Relaxed crystal structures

Hf3PbC2 (P63/mmc), relaxed in r2SCAN:
{"group": "P6_3/mmc", "cell": {"a": 3.347, "c": 19.884}, "sites": [["Hf", "2a", 0, 0, 0], ["Hf", "4f", "1/3", "2/3", 0.1259], ["Pb", "2b", 0, 0, 0.25], ["C", "4f", "1/3", "2/3", 0.5692]]}

UHf4C5 (R-3m), relaxed in r2SCAN:
{"group": "R-3m", "cell": {"a": 3.313, "c": 41.184}, "sites": [["U", "3a", 0, 0, 0], ["Hf", "6c", 0, 0, 0.1987], ["Hf", "6c", 0, 0, 0.404], ["C", "3b", 0, 0, 0.5], ["C", "6c", 0, 0, 0.1016], ["C", "6c", 0, 0, 0.297]]}

Mg3Hf5C (P63/mcm), no spin, relaxed in r2SCAN:
{"group": "P6_3/mcm", "cell": {"a": 8.631, "c": 5.5}, "sites": [["Hf", "4d", "1/3", "2/3", 0], ["Hf", "6g", 0.2115, 0, 0.25], ["Mg", "6g", 0.5989, 0, 0.25], ["C", "2b", 0, 0, 0]]}

Hf2TaC2 (C2/c), relaxed in r2SCAN:
{"group": "C2/c", "cell": {"a": 5.53, "b": 9.81, "c": 5.527, "beta": 107.91}, "sites": [["Hf", "4e", 0, 0.0757, 0.25], ["Hf", "4e", 0, 0.7532, 0.25], ["Ta", "4e", 0, 0.4379, 0.25], ["C", "8f", 0.2424, 0.4172, 0.0004]]}
